Relaxed surfaces of Cd2GeSiAs4 (I-4)

Miller indices refer to the conventional cell with roughly a = 6.0 Å, c = 11.3 Å. A slab's termination, or an adsorbate's site, needn't be the most stable one. Unless it was free, the lattice is the bulk crystal's, which may come from another functional.

A (102) slab (48 As, 24 Cd, 12 Ge and 12 Si atoms), relaxed in r2SCAN+rVV10 with the first 44 atoms held:
96
Lattice="11.8549 0 0 0 16.2136 0 0 0 26.511" pbc="T T F"
Cd 0 3.492 11.073
Cd 5.927 3.492 11.073
Cd 0 7.546 11.073
Cd 5.927 7.546 11.073
Si 0 11.599 11.073
Si 5.927 11.599 11.073
As 4.648 13.58 11.073
As 10.575 13.58 11.073
Ge 0 15.653 11.073
Ge 5.927 15.653 11.073
As 4.412 1.339 11.234
As 10.339 1.339 11.234
As 1.279 11.462 13.049
As 7.207 11.462 13.049
As 1.516 15.682 12.979
As 7.443 15.682 12.979
Si 2.964 1.325 13.095
Si 8.891 1.325 13.095
As 1.684 3.306 13.095
As 7.612 3.306 13.095
Ge 2.964 5.379 13.095
Ge 8.891 5.379 13.095
Cd 2.964 9.432 13.095
Cd 8.891 9.432 13.095
Cd 2.964 13.486 13.095
Cd 8.891 13.486 13.095
As 1.448 7.279 13.256
As 7.376 7.279 13.256
As 4.479 5.408 15.001
As 10.407 5.408 15.001
As 4.243 1.188 15.07
As 10.171 1.188 15.07
Cd 0 3.212 15.116
Cd 5.927 3.212 15.116
Si 0 7.265 15.116
Si 5.927 7.265 15.116
As 4.648 9.246 15.117
As 10.575 9.246 15.117
Ge 0 11.319 15.116
Ge 5.927 11.319 15.116
Cd 0 15.372 15.116
Cd 5.927 15.372 15.116
As 4.412 13.219 15.277
As 10.339 13.219 15.277
As 11.193 5.351 7.736
As 0.853 7.261 8.563
As 1.047 3.734 8.666
As 7.409 3.944 8.772
As 0.843 15.634 8.801
As 7.732 7.434 8.876
As 6.876 15.739 8.872
As 7.192 11.439 9.095
Si 9.106 5.467 9.234
As 1.306 11.435 9.165
Cd 8.34 1.612 9.415
Cd 2.453 1.229 9.508
Cd 2.522 13.743 9.523
Cd 8.448 13.769 9.522
Si 2.065 5.585 9.559
Ge 8.552 9.517 9.599
Ge 2.359 9.383 9.939
As 4.051 5.555 10.898
As 4.521 9.732 10.925
As 10.443 9.718 11.025
As 10.267 5.525 11.228
As 7.59 11.286 16.965
Ge 2.949 0.979 17.133
Ge 8.872 0.973 17.129
As 1.257 7.104 17.106
As 7.09 7.101 17.144
Cd 2.945 9.149 17.086
As 1.498 11.354 17.116
Cd 3.026 5.143 17.212
Cd 8.921 5.192 17.176
Si 3.001 13.211 17.219
Si 8.994 13.21 17.23
As 7.579 15.14 17.169
As 1.641 15.159 17.173
As 1.536 2.984 17.266
As 7.469 2.991 17.286
Cd 9.002 9.012 17.265
Ge 5.019 7.142 18.448
Si 11.498 3.021 18.52
Si 5.587 3.07 18.552
Cd 5.788 11.905 18.608
Ge 11.349 7.009 18.737
Cd 11.299 11.019 18.789
Cd 11.407 15.059 18.759
Cd 5.486 15.185 18.754
As 10.224 1.209 19.163
As 4.27 1.27 19.18
As 10.467 4.888 19.423
As 4.571 4.971 19.432
As 9.821 13.092 19.384
As 3.824 13.202 19.427
As 10.203 8.776 19.68

A (110) slab (20 As, 10 Cd, 5 Ge and 5 Si atoms), relaxed in r2SCAN+rVV10 with the first 16 atoms held:
40
Lattice="6.9392 0 0 -1.8761 6.6808 0 0 0 33.5273" pbc="T T F"
As 0.211 2.619 13.429
Cd 0 0 13.596
Ge 2.532 3.34 13.596
As 2.598 5.77 13.763
As 3.558 2.353 15.573
Si 3.47 0 15.692
Cd -0.938 3.34 15.692
As -0.648 5.96 15.811
As 2.743 5.96 17.621
Ge 0 0 17.788
Cd 2.532 3.34 17.788
As 0.067 2.429 17.955
As -0.85 5.694 19.764
Cd 3.47 0 19.883
Si -0.938 3.34 19.883
As 3.759 2.619 20.003
As 3.426 2.44 6.802
As -0.792 6.209 7.279
Cd 5.627 3.588 7.684
Si 3.206 0.431 7.795
Cd 2.578 3.221 9.245
As 2.71 5.9 9.213
Ge 6.896 0.027 9.381
As 0.074 2.454 9.604
As -0.877 5.719 11.371
Si -0.938 3.363 11.52
Cd 1.574 6.677 11.512
As 3.753 2.634 11.584
As 0.203 2.638 21.845
Cd 6.919 0.001 21.964
Ge 2.532 3.365 21.959
As 2.574 5.794 22.154
As 3.548 2.372 23.929
Si 3.443 0.016 24.102
Cd -0.905 3.234 24.219
As -0.673 5.906 24.209
Ge 6.696 0.435 25.694
Cd 2.139 3.576 25.783
As 2.601 6.196 26.154
As -0.073 2.518 26.695

A (102) slab (36 As, 18 Cd, 9 Ge and 9 Si atoms), relaxed in r2SCAN+rVV10 with the first 24 atoms held:
72
Lattice="5.9274 0 0 0 16.2136 0 0 0 30.8309" pbc="T T F"
As 4.243 5.522 13.325
As 4.479 9.742 13.256
Cd 0 3.492 13.371
Cd 0 7.546 13.371
Si 0 11.599 13.371
As 4.648 13.58 13.371
Ge 0 15.653 13.371
As 4.412 1.339 13.532
As 1.279 11.462 15.347
As 1.516 15.682 15.277
Si 2.964 1.325 15.393
As 1.684 3.306 15.393
Ge 2.964 5.379 15.393
Cd 2.964 9.432 15.393
Cd 2.964 13.486 15.393
As 1.448 7.279 15.554
As 4.479 5.408 17.299
As 4.243 1.188 17.369
Cd 0 3.212 17.414
Si 0 7.265 17.414
As 4.648 9.246 17.415
Ge 0 11.319 17.414
Cd 0 15.372 17.414
As 4.412 13.219 17.575
As 1.341 8.236 6.837
As 0.981 3.864 6.993
As 1.622 11.932 7.064
As 1.236 15.785 7.352
Cd 2.525 1.901 7.715
Cd 2.418 5.941 7.658
Si 2.491 9.897 7.794
Ge 2.613 13.923 7.957
Ge 0.05 3.769 9.193
Cd 0.088 7.762 9.19
Cd 0 11.808 9.221
As 4.613 1.72 9.301
As 4.244 9.794 9.311
As 4.527 14.023 9.319
Si 5.891 15.976 9.327
As 4.407 5.659 9.414
As 1.475 3.829 11.215
Si 2.989 5.648 11.322
As 1.671 7.618 11.331
As 1.266 15.828 11.297
Cd 2.962 1.659 11.358
Ge 2.96 9.681 11.382
Cd 2.892 13.751 11.418
As 1.42 11.574 11.474
As 1.5 11.379 19.348
Cd 2.944 5.041 19.411
As 1.266 7.102 19.398
Cd 2.906 9.162 19.376
Si 2.967 13.232 19.412
As 1.676 15.204 19.45
Ge 2.996 1.052 19.471
As 1.402 2.908 19.619
As 4.48 1.08 21.436
As 4.25 13.144 21.388
As 4.603 4.875 21.462
Ge 5.879 6.923 21.454
As 4.468 8.933 21.533
Cd 5.924 11.123 21.539
Si 0.052 2.932 21.598
Cd 0.119 15.155 21.609
Si 2.589 8.973 22.809
Ge 2.493 13.002 23.02
Cd 2.43 0.782 23.122
Cd 2.524 4.802 23.057
As 1.315 7.166 23.472
As 0.944 2.851 23.725
As 1.604 10.867 23.707
As 1.328 14.736 23.995
